Relaxed crystal structures

La2Rh3Ir2B4 (Fmmm), relaxed in r2SCAN:
{"group": "Fmmm", "cell": {"a": 5.522, "b": 10.118, "c": 11.323}, "sites": [["La", "8i", 0, 0, 0.3587], ["Rh", "4a", 0, 0, 0], ["Rh", "8e", 0.25, 0.25, 0], ["Ir", "8f", 0.25, 0.25, 0.25], ["B", "16m", 0, 0.1612, 0.1308]]}

La2Os2Rh3B4 (Fmmm), relaxed in r2SCAN:
{"group": "Fmmm", "cell": {"a": 5.57, "b": 9.898, "c": 11.493}, "sites": [["La", "8i", 0, 0, 0.3598], ["Rh", "4a", 0, 0, 0], ["Rh", "8e", 0.25, 0.25, 0], ["Os", "8f", 0.25, 0.25, 0.25], ["B", "16m", 0, 0.1628, 0.1332]]}

La2Ru2Rh3B4 (Fmmm), relaxed in r2SCAN:
{"group": "Fmmm", "cell": {"a": 5.57, "b": 9.827, "c": 11.455}, "sites": [["La", "8i", 0, 0, 0.358], ["Rh", "4a", 0, 0, 0], ["Rh", "8e", 0.25, 0.25, 0], ["Ru", "8f", 0.25, 0.25, 0.25], ["B", "16m", 0, 0.1647, 0.1321]]}

Y2Os2Rh3B4 (Fmmm), relaxed in r2SCAN:
{"group": "Fmmm", "cell": {"a": 5.478, "b": 9.596, "c": 11.467}, "sites": [["Y", "8i", 0, 0, 0.3583], ["Rh", "4a", 0, 0, 0], ["Rh", "8e", 0.25, 0.25, 0], ["Os", "8f", 0.25, 0.25, 0.25], ["B", "16m", 0, 0.1578, 0.1345]]}

YOsB2 (Pnma), no spin, relaxed in r2SCAN:
{"group": "Pnma", "cell": {"a": 5.889, "b": 5.306, "c": 6.371}, "sites": [["Y", "4c", 0.0099, 0.25, 0.6649], ["Os", "4c", 0.1765, 0.25, 0.1806], ["B", "8d", 0.3635, 0.0826, 0.46]]}

Zr2Os2Rh3B4 (Fmmm), relaxed in r2SCAN:
{"group": "Fmmm", "cell": {"a": 5.419, "b": 9.302, "c": 11.357}, "sites": [["Zr", "8i", 0, 0, 0.3563], ["Rh", "4a", 0, 0, 0], ["Rh", "8e", 0.25, 0.25, 0], ["Os", "8f", 0.25, 0.25, 0.25], ["B", "16m", 0, 0.1499, 0.1377]]}

Y2Rh3Ir2B4 (Fmmm), relaxed in r2SCAN:
{"group": "Fmmm", "cell": {"a": 5.47, "b": 9.664, "c": 11.305}, "sites": [["Y", "8i", 0, 0, 0.3586], ["Rh", "4a", 0, 0, 0], ["Ir", "8e", 0.25, 0.25, 0], ["Rh", "8f", 0.25, 0.25, 0.25], ["B", "16m", 0, 0.1574, 0.1321]]}

Lu2Os2Rh3B4 (Fmmm), relaxed in r2SCAN:
{"group": "Fmmm", "cell": {"a": 5.443, "b": 9.465, "c": 11.448}, "sites": [["Lu", "8i", 0, 0, 0.3591], ["Rh", "4a", 0, 0, 0], ["Rh", "8e", 0.25, 0.25, 0], ["Os", "8f", 0.25, 0.25, 0.25], ["B", "16m", 0, 0.1549, 0.1355]]}
